Relaxed structures: Fd-3m La2Hf2O7(110) on R3m GeTe(11-20)

1 cell of La2Hf2O7(110) on 3 of GeTe(11-20), with [1-10] along [1-100]; the film is strained by +0.1% and −4.7% in the plane and +1.7% along its normal. The learned potential PET-MAD placed the film on the substrate, for up to three pairs of terminations. DFT then relaxed up to 6 Å on each side of the interface, with the rest of the substrate held and the rest of the film rigid, and the same atoms of each slab alone.

The interface (33 Ge, 20 Hf, 20 La, 70 O and 33 Te atoms), relaxed in r2SCAN+rVV10:
176
Lattice="-4.0385 6.0019 0 -8.92 -6.0019 0 0 0 56" pbc="T T F"
Te -9.135 -3.241 6.5
Te -8.854 2.761 6.5
Te -4.534 2.761 6.5
Ge -8.939 0.068 6.77
Ge -4.619 0.068 6.77
Ge -0.3 0.068 6.77
Ge -6.84 -3.065 8.381
Ge -6.559 2.937 8.381
Ge -2.24 2.937 8.381
Te -11.156 -0.219 8.574
Te -6.836 -0.219 8.574
Te -2.517 -0.219 8.574
Te -9.098 -3.207 10.767
Te -4.778 -3.207 10.767
Ge -8.726 0.078 10.846
Ge -4.406 0.078 10.846
Ge -0.087 0.078 10.846
Te -4.497 2.795 10.767
Ge -6.639 -3.014 12.83
Te -11.106 -0.207 12.83
Te -6.787 -0.207 12.83
Te -2.467 -0.207 12.83
Ge -6.358 2.988 12.83
Ge -2.038 2.988 12.83
Te -9.087 -3.208 14.919
Te -4.768 -3.208 14.919
Ge -8.658 -0.013 14.919
Ge -4.338 -0.013 14.919
Ge -0.019 -0.013 14.919
Te -4.487 2.794 14.919
Ge -6.639 -3.014 17.007
Te -11.106 -0.207 17.007
Te -6.787 -0.207 17.007
Te -2.467 -0.207 17.007
Ge -6.358 2.988 17.007
Ge -2.038 2.988 17.007
Te -9.087 -3.208 19.095
Te -4.768 -3.208 19.095
Ge -8.658 -0.013 19.095
Ge -4.338 -0.013 19.095
Ge -0.019 -0.013 19.095
Te -4.487 2.794 19.095
Ge -6.639 -3.014 21.184
Te -11.106 -0.207 21.184
Te -6.787 -0.207 21.184
Te -2.467 -0.207 21.184
Ge -6.358 2.988 21.184
Ge -2.038 2.988 21.184
Ge -0.099 0.075 23.139
Te -9.059 -3.205 23.192
Ge -8.691 0.03 23.231
Ge -4.427 0.079 23.173
Te -4.527 2.787 23.23
Te -4.804 -3.206 23.271
Te -11.188 -0.203 25.386
Te -6.912 -0.196 25.397
Ge -2.226 2.924 25.408
Ge -6.761 -3.006 25.469
Ge -6.633 2.921 25.499
Te -2.474 -0.229 25.584
Ge -8.956 0.103 27.2
Ge -0.264 0.133 27.169
Te -4.47 2.747 27.163
Te -9.224 -3.196 27.37
Te -4.834 -3.234 27.441
Ge -4.116 0.17 27.994
O -3.013 0.615 29.43
La -2.813 3.355 29.934
O -5.237 4.03 29.952
Hf -1.107 0.013 30.144
O -12.077 -0.282 30.439
O -9.822 -3.988 30.672
O -9.768 -1.36 31.334
O -6.983 -3.82 31.77
La -6.251 3.139 31.831
O -4.305 -2.055 31.933
O -6.63 0.744 31.947
O -3.844 2.504 31.855
Hf -8.756 -2.934 32.011
O -1.81 -0.291 31.978
Hf -10.82 0.208 31.974
La -4.323 0.16 31.959
O -12.028 -0.419 33.421
O -9.74 -3.771 33.535
O -7.784 -1.873 33.535
O -9.497 0.668 33.502
La -5.465 -2.839 33.729
Hf -7.476 0.182 33.721
Hf -1.062 0.151 33.895
La -3.199 3.063 33.989
O -5.548 -0.32 34.209
O -5.392 4.174 34.229
O -2.998 0.613 34.252
O -7.232 2.127 34.263
O -9.24 -5.382 35.764
O -6.548 -3.553 35.762
La -8.696 -2.784 35.789
O -10.904 -2.11 35.795
O -4.05 -1.863 35.809
O -8.201 -0.3 35.779
Hf -4.313 0.127 35.812
La -10.689 0.177 35.81
O -4.544 2.162 35.8
Hf -6.343 3.145 35.803
O -5.554 -0.32 37.383
O -3.013 0.631 37.384
O -7.224 2.16 37.383
O -5.378 4.156 37.382
La -5.504 -2.845 37.725
Hf -7.521 0.157 37.724
Hf -1.044 0.157 37.724
La -3.066 3.156 37.724
O -9.666 -3.841 38.066
O -7.82 -1.845 38.067
O -12.034 -0.319 38.065
O -9.491 0.632 38.067
O -6.968 -3.83 39.655
Hf -8.745 -2.845 39.655
O -4.43 -2.121 39.656
O -10.516 -1.857 39.656
O -1.738 -0.31 39.656
Hf -10.763 0.157 39.654
La -4.284 0.156 39.655
O -6.827 0.622 39.655
O -4.138 2.435 39.657
La -6.303 3.157 39.656
O -9.664 -3.842 41.245
O -7.819 -1.846 41.244
O -12.033 -0.32 41.245
O -9.492 0.631 41.246
La -5.506 -2.846 41.586
Hf -7.523 0.157 41.587
Hf -1.042 0.157 41.586
La -3.063 3.157 41.587
O -5.555 -0.319 41.927
O -3.011 0.632 41.929
O -7.225 2.16 41.928
O -5.379 4.157 41.929
O -9.268 -5.38 43.517
O -6.579 -3.567 43.519
La -8.744 -2.844 43.518
O -10.909 -2.121 43.518
O -4.037 -1.857 43.519
O -8.217 -0.31 43.518
La -10.763 0.156 43.517
Hf -4.284 0.157 43.516
O -4.527 2.172 43.517
Hf -6.304 3.157 43.517
O -5.562 -0.304 45.069
O -2.987 0.642 45.062
O -7.208 2.147 45.069
O -5.364 4.177 45.062
La -3.204 3.064 45.325
Hf -1.064 0.144 45.403
La -5.461 -2.815 45.545
Hf -7.493 0.175 45.55
O -9.733 -3.803 45.831
O -7.788 -1.875 45.797
O -12.026 -0.397 45.832
O -9.505 0.674 45.796
Hf -8.74 -2.944 47.336
O -1.796 -0.349 47.29
Hf -10.852 0.196 47.334
O -4.313 -2.043 47.361
O -6.645 0.749 47.366
O -3.903 2.593 47.421
La -4.343 0.174 47.491
La -6.308 3.097 47.483
O -6.954 -3.821 47.552
O -9.789 -1.369 47.958
O -9.682 -3.94 48.832
O -12.13 -0.303 48.832
Hf -1.22 0.038 49.099
La -2.933 3.249 49.323
O -3.069 0.796 49.509
O -5.248 4.039 49.509

The strained slab of Fd-3m La2Hf2O7(110) alone (20 Hf, 20 La and 70 O atoms), relaxed in r2SCAN+rVV10:
110
Lattice="-4.0385 6.0019 0 -8.92 -6.0019 0 0 0 33.6" pbc="T T F"
O -3.074 0.807 6.941
O -5.259 4.053 6.947
La -2.922 3.269 7.135
Hf -1.224 0.049 7.343
O -9.693 -3.927 7.596
O -12.137 -0.291 7.596
O -9.834 -1.382 8.487
O -6.99 -3.829 8.912
O -4.322 -2.034 9.049
La -4.319 0.193 8.955
O -3.915 2.596 9.044
La -6.292 3.138 8.975
Hf -8.773 -2.944 9.117
Hf -10.879 0.188 9.119
O -6.649 0.762 9.064
O -1.791 -0.326 9.156
O -9.776 -3.797 10.605
O -7.814 -1.863 10.636
O -12.048 -0.421 10.605
O -9.519 0.671 10.637
Hf -7.495 0.191 10.845
La -5.491 -2.818 10.851
Hf -1.08 0.148 11.081
La -3.225 3.059 11.171
O -5.59 -0.319 11.369
O -3.014 0.619 11.404
O -7.248 2.149 11.369
O -5.41 4.177 11.399
O -9.251 -5.349 12.917
O -6.564 -3.541 12.893
La -8.705 -2.771 12.935
O -10.909 -2.106 12.948
O -8.217 -0.294 12.915
Hf -4.343 0.12 12.946
La -10.697 0.187 12.933
Hf -6.373 3.139 12.947
O -4.077 -1.868 12.954
O -4.573 2.158 12.957
O -5.577 -0.319 14.528
O -3.036 0.632 14.528
O -7.247 2.162 14.527
O -5.401 4.157 14.526
La -5.527 -2.844 14.869
Hf -7.544 0.158 14.868
Hf -1.067 0.158 14.869
La -3.089 3.158 14.868
O -9.689 -3.84 15.21
O -7.843 -1.844 15.211
O -12.057 -0.318 15.209
O -9.514 0.633 15.211
O -6.991 -3.829 16.799
Hf -8.768 -2.844 16.799
O -4.453 -2.119 16.8
O -10.54 -1.856 16.801
O -1.761 -0.309 16.8
Hf -10.786 0.158 16.799
La -4.307 0.157 16.799
O -6.85 0.624 16.799
O -4.161 2.436 16.802
La -6.327 3.159 16.8
O -9.687 -3.84 18.39
O -7.842 -1.845 18.388
O -12.056 -0.319 18.39
O -9.516 0.632 18.39
La -5.529 -2.844 18.73
Hf -7.546 0.158 18.731
Hf -1.065 0.158 18.73
La -3.086 3.158 18.731
O -5.578 -0.318 19.071
O -3.034 0.633 19.073
O -7.249 2.162 19.072
O -5.402 4.158 19.073
O -9.291 -5.378 20.661
O -6.602 -3.566 20.664
La -8.767 -2.843 20.662
O -10.932 -2.119 20.662
O -4.06 -1.856 20.663
O -8.241 -0.309 20.663
La -10.786 0.157 20.661
Hf -4.307 0.158 20.661
O -4.55 2.173 20.661
Hf -6.327 3.158 20.661
O -5.585 -0.303 22.213
O -3.01 0.643 22.206
O -7.231 2.148 22.213
O -5.387 4.178 22.207
Hf -1.087 0.146 22.547
La -3.227 3.065 22.469
La -5.484 -2.813 22.689
Hf -7.516 0.177 22.694
O -7.811 -1.874 22.942
O -9.528 0.675 22.941
O -9.756 -3.801 22.975
O -12.049 -0.395 22.976
O -1.819 -0.348 24.434
Hf -8.763 -2.943 24.48
O -4.336 -2.042 24.505
Hf -10.875 0.197 24.479
O -6.668 0.75 24.51
La -4.366 0.175 24.635
O -3.926 2.594 24.565
La -6.331 3.099 24.627
O -6.977 -3.82 24.696
O -9.812 -1.368 25.102
O -9.705 -3.939 25.976
O -12.153 -0.301 25.976
Hf -1.243 0.039 26.243
La -2.956 3.25 26.467
O -3.092 0.797 26.653
O -5.271 4.041 26.654
